Relaxed structures: Pd3Ga7 with Pt on 2 of 6 Pd sites and Pb on 4 of 14 Ga sites

The cell and atoms relaxed within their starting symmetry. The learned potential PET-MAD chose the sites of any additives.

The crystal (Ga10Pb4Pd4Pt2), relaxed in r2SCAN:
{"group": "Cm", "cell": {"a": 12.9, "b": 9.167, "c": 9.111, "beta": 134.69}, "sites": [["Ga", "2a", 0.0019, 0.5, 0.7332], ["Ga", "2a", 0.0041, 0.5, 0.2366], ["Ga", "2a", 0.2488, 0.5, 0.2553], ["Ga", "2a", 0.2502, 0, 0.7556], ["Ga", "4b", 0.0029, 0.2513, 0.5063], ["Ga", "4b", 0.1442, 0.1468, 0.9917], ["Ga", "4b", 0.3502, 0.3518, 0.6989], ["Pb", "4b", 0.181, 0.1783, 0.3545], ["Pb", "4b", 0.3222, 0.3189, 0.0011], ["Pd", "2a", 0.0004, 0, 0.3586], ["Pd", "2a", 0.3484, 0, 0.3223], ["Pd", "4b", 0.4988, 0.1497, 0.9758], ["Pt", "2a", 0.1499, 0.5, 0.6279], ["Pt", "2a", 0.4976, 0.5, 0.654]]}
